Relaxed structures: I4/mcm Ta2Si(101) on Pmna PdP2O6(010)

4 cells of Ta2Si(101) on 2 of PdP2O6(010), with [10-1] along [001]; the film is strained by +4.3% and +1.9% in the plane and −1.7% along its normal. The learned potential PET-MAD placed the film on the substrate, for up to three pairs of terminations. DFT then relaxed up to 6 Å on each side of the interface, with the rest of the substrate held and the rest of the film rigid, and the same atoms of each slab alone.

The interface (120 O, 40 P, 20 Pd, 24 Si and 48 Ta atoms), relaxed in r2SCAN+rVV10:
252
Lattice="8.2961 0 0 0 12.543 0 0 0 50.4" pbc="T T F"
O 3.577 1.114 7.101
O 7.725 1.114 7.101
O 1.051 3.144 7.237
O 5.199 3.144 7.237
O 2.644 5.205 7.174
O 6.792 5.205 7.174
P 0.037 2.129 7.951
P 4.185 2.129 7.951
P 2.053 4.141 7.982
P 6.201 4.141 7.982
O 3.125 3.135 8.617
O 7.273 3.135 8.617
O 0.863 1.599 9.159
O 5.011 1.599 9.159
O 1.225 4.637 9.203
O 5.373 4.637 9.203
Pd 0.08 0.106 10.11
Pd 4.228 0.106 10.11
Pd 2.007 6.159 10.104
Pd 6.155 6.159 10.104
O 2.776 7.687 11.241
O 6.925 7.687 11.241
O 3.44 11.132 11.249
O 7.588 11.132 11.249
O 3.34 1.437 11.345
O 7.488 1.437 11.345
O 2.895 4.84 11.362
O 7.043 4.84 11.362
O 1.035 9.409 11.644
O 5.183 9.409 11.644
O 1.038 3.137 11.677
O 5.186 3.137 11.677
P 2.069 8.413 12.339
P 6.217 8.413 12.339
P 0.002 10.401 12.342
P 4.15 10.401 12.342
P 4.144 2.166 12.381
P 8.293 2.166 12.381
P 2.08 4.105 12.385
P 6.228 4.105 12.385
O 3.108 9.408 13.035
O 7.256 9.408 13.035
O 3.111 3.134 13.116
O 7.259 3.134 13.116
O 0.767 1.421 13.419
O 4.915 1.421 13.419
O 1.307 4.851 13.419
O 5.455 4.851 13.419
O 1.307 7.692 13.419
O 5.455 7.692 13.419
O 0.767 11.122 13.419
O 4.915 11.122 13.419
Pd 0 0 14.596
Pd 4.148 0 14.596
Pd 2.074 6.271 14.596
Pd 6.222 6.271 14.596
O 3.381 1.421 15.774
O 7.529 1.421 15.774
O 2.841 4.851 15.774
O 6.989 4.851 15.774
O 2.841 7.692 15.774
O 6.989 7.692 15.774
O 3.381 11.122 15.774
O 7.529 11.122 15.774
O 1.037 3.136 16.121
O 5.185 3.136 16.121
O 1.037 9.407 16.121
O 5.185 9.407 16.121
P 0 2.156 16.824
P 4.148 2.156 16.824
P 2.074 4.116 16.824
P 6.222 4.116 16.824
P 2.074 8.427 16.824
P 6.222 8.427 16.824
P 0 10.387 16.824
P 4.148 10.387 16.824
O 3.111 3.136 17.528
O 7.259 3.136 17.528
O 3.111 9.407 17.528
O 7.259 9.407 17.528
O 0.767 1.421 17.875
O 4.915 1.421 17.875
O 1.307 4.851 17.875
O 5.455 4.851 17.875
O 1.307 7.692 17.875
O 5.455 7.692 17.875
O 0.767 11.122 17.875
O 4.915 11.122 17.875
Pd 0 0 19.052
Pd 4.148 0 19.052
Pd 2.074 6.271 19.052
Pd 6.222 6.271 19.052
O 3.381 1.421 20.23
O 7.529 1.421 20.23
O 2.841 4.851 20.23
O 6.989 4.851 20.23
O 2.841 7.692 20.23
O 6.989 7.692 20.23
O 3.381 11.122 20.23
O 7.529 11.122 20.23
O 1.037 3.136 20.577
O 5.185 3.136 20.577
O 1.037 9.407 20.577
O 5.185 9.407 20.577
P 0 2.156 21.28
P 4.148 2.156 21.28
P 2.074 4.116 21.28
P 6.222 4.116 21.28
P 2.074 8.427 21.28
P 6.222 8.427 21.28
P 0 10.387 21.28
P 4.148 10.387 21.28
O 3.111 3.136 21.984
O 7.259 3.136 21.984
O 3.111 9.407 21.984
O 7.259 9.407 21.984
O 0.767 1.421 22.331
O 4.915 1.421 22.331
O 1.307 4.851 22.331
O 5.455 4.851 22.331
O 1.307 7.692 22.331
O 5.455 7.692 22.331
O 0.767 11.122 22.331
O 4.915 11.122 22.331
Pd 0 0 23.509
Pd 4.148 0 23.509
Pd 2.074 6.271 23.509
Pd 6.222 6.271 23.509
O 7.483 1.414 24.613
O 3.461 1.45 24.74
O 6.97 4.81 24.69
O 2.872 4.887 24.677
O 2.824 7.67 24.721
O 6.931 7.684 24.729
O 7.534 11.144 24.718
O 3.382 11.159 24.722
O 1.065 3.131 24.798
O 1.019 9.378 25.007
O 5.171 9.445 25.074
O 5.19 3.164 25.292
P 0.088 2.138 25.561
P 1.999 4.139 25.634
P 0.009 10.361 25.736
P 6.347 4.1 25.847
P 2.049 8.402 25.781
P 6.176 8.433 25.787
P 4.122 10.415 25.795
P 4.082 2.183 25.883
O 7.401 3.038 26.419
O 0.997 1.401 26.504
O 2.996 3.21 26.459
O 3.083 9.419 26.46
O 7.248 9.412 26.465
O 1.068 4.807 26.578
O 0.807 11.055 26.802
O 1.337 7.732 26.885
O 5.429 7.715 26.869
O 4.83 11.13 26.905
O 5.864 4.854 27.043
O 4.64 1.457 27.067
Pd 0.292 0.184 27.87
Pd 6.719 6.426 27.974
Pd 3.768 12.487 28.137
Pd 1.108 5.95 28.216
O 7.001 8.012 29.23
O 7.734 11.558 29.249
O 3.083 11.121 29.592
O 0.843 9.444 29.671
O 4.921 9.435 29.671
O 1.635 7.014 29.889
P 6.18 8.673 30.254
P 8.265 10.628 30.256
P 3.78 10.193 30.506
P 1.477 8.295 30.586
O 2.876 8.949 30.946
O 7.012 9.882 30.874
O 5.713 7.851 31.439
O 0.736 11.215 31.422
O 4.341 10.713 31.806
O 0.694 8.216 31.881
Ta 5.513 7.881 33.447
Ta 1.047 11.332 33.404
Si 2.853 0.669 33.543
Ta 5.312 1.856 33.531
Si 7.124 3.746 33.494
Ta 1.332 4.841 33.567
Si 3.032 6.821 33.621
Si 6.967 9.988 33.73
Ta 0.468 7.918 33.909
Ta 4.473 10.983 33.903
Ta 0.386 1.548 34.165
Ta 4.617 4.663 34.167
Ta 2.875 2.741 35.19
Ta 7.088 5.884 35.178
Ta 2.926 8.996 35.201
Ta 6.996 12.112 35.199
Si 4.481 0.563 35.538
Si 0.376 9.988 35.547
Si 0.345 3.729 35.593
Si 4.539 6.862 35.605
Ta 6.161 2.688 35.908
Ta 2.023 5.838 35.947
Ta 2.033 12.1 35.945
Ta 6.178 8.965 36.013
Ta 0.393 7.886 37.149
Ta 4.532 11.016 37.146
Ta 0.408 1.609 37.153
Ta 4.569 4.748 37.156
Si 6.187 0.56 37.486
Si 2.059 3.697 37.493
Si 6.213 6.817 37.497
Si 2.039 9.964 37.487
Ta 3.713 1.601 37.834
Ta 7.878 4.735 37.85
Ta 3.724 7.884 37.842
Ta 7.859 11.021 37.841
Ta 6.198 2.723 39.055
Ta 2.05 5.859 39.055
Ta 6.198 8.994 39.055
Ta 2.05 12.13 39.055
Si 7.828 0.602 39.426
Si 3.68 3.738 39.426
Si 7.828 6.873 39.426
Si 3.68 10.009 39.426
Ta 1.157 2.715 39.775
Ta 5.306 5.851 39.775
Ta 1.157 8.987 39.775
Ta 5.306 12.123 39.775
Ta 3.702 1.604 40.976
Ta 7.85 4.74 40.976
Ta 3.702 7.875 40.976
Ta 7.85 11.011 40.976
Si 1.228 0.594 41.306
Si 5.376 3.73 41.306
Si 1.228 6.865 41.306
Si 5.376 10.001 41.306
Ta 6.963 1.585 41.704
Ta 2.815 4.72 41.704
Ta 6.963 7.856 41.704
Ta 2.815 10.992 41.704
Ta 1.127 2.771 42.745
Ta 5.275 5.907 42.745
Ta 1.127 9.043 42.745
Ta 5.275 12.178 42.745
Ta 4.309 2.648 43.337
Ta 0.161 5.784 43.337
Ta 4.309 8.92 43.337
Ta 0.161 12.056 43.337
Si 2.72 0.592 43.391
Si 6.868 3.727 43.391
Si 2.72 6.863 43.391
Si 6.868 9.999 43.391

The strained slab of I4/mcm Ta2Si(101) alone (24 Si and 48 Ta atoms), relaxed in r2SCAN+rVV10:
72
Lattice="8.2961 0 0 0 12.543 0 0 0 23.04" pbc="T T F"
Si 2.99 0.575 6.544
Si 7.138 3.71 6.544
Si 2.99 6.846 6.544
Si 7.138 9.982 6.544
Ta 5.377 1.798 6.618
Ta 1.228 4.935 6.618
Ta 5.377 8.07 6.618
Ta 1.229 11.206 6.618
Ta 0.469 1.514 7.24
Ta 4.617 4.65 7.24
Ta 0.469 7.786 7.24
Ta 4.617 10.921 7.24
Ta 2.919 2.71 8.225
Ta 7.067 5.846 8.225
Ta 2.919 8.981 8.225
Ta 7.067 12.117 8.225
Si 4.526 0.581 8.639
Si 0.378 3.716 8.639
Si 4.527 6.852 8.639
Si 0.379 9.988 8.639
Ta 6.191 2.701 8.985
Ta 2.043 5.837 8.985
Ta 6.191 8.973 8.985
Ta 2.043 12.108 8.985
Ta 0.415 1.606 10.21
Ta 4.563 4.742 10.21
Ta 0.415 7.878 10.21
Ta 4.563 11.014 10.21
Si 6.213 0.557 10.54
Si 2.065 3.693 10.54
Si 6.213 6.828 10.54
Si 2.065 9.964 10.54
Ta 3.73 1.6 10.901
Ta 7.878 4.736 10.901
Ta 3.73 7.871 10.901
Ta 7.878 11.007 10.901
Ta 6.202 2.719 12.114
Ta 2.054 5.854 12.114
Ta 6.202 8.99 12.114
Ta 2.054 12.126 12.114
Si 7.831 0.598 12.485
Si 3.683 3.733 12.485
Si 7.831 6.869 12.485
Si 3.683 10.005 12.485
Ta 1.161 2.711 12.834
Ta 5.309 5.847 12.834
Ta 1.161 8.982 12.834
Ta 5.309 12.118 12.834
Ta 3.705 1.6 14.035
Ta 7.853 4.735 14.035
Ta 3.705 7.871 14.035
Ta 7.853 11.007 14.035
Si 1.231 0.59 14.364
Si 5.379 3.725 14.364
Si 1.231 6.861 14.364
Si 5.379 9.997 14.364
Ta 6.966 1.58 14.762
Ta 2.818 4.716 14.762
Ta 6.966 7.852 14.762
Ta 2.818 10.988 14.762
Ta 1.13 2.767 15.804
Ta 5.278 5.902 15.804
Ta 1.13 9.038 15.804
Ta 5.278 12.174 15.804
Si 2.724 0.587 16.45
Ta 4.312 2.644 16.395
Si 6.872 3.723 16.45
Ta 0.164 5.78 16.395
Si 2.724 6.859 16.45
Ta 4.312 8.915 16.395
Si 6.872 9.994 16.45
Ta 0.164 12.051 16.395
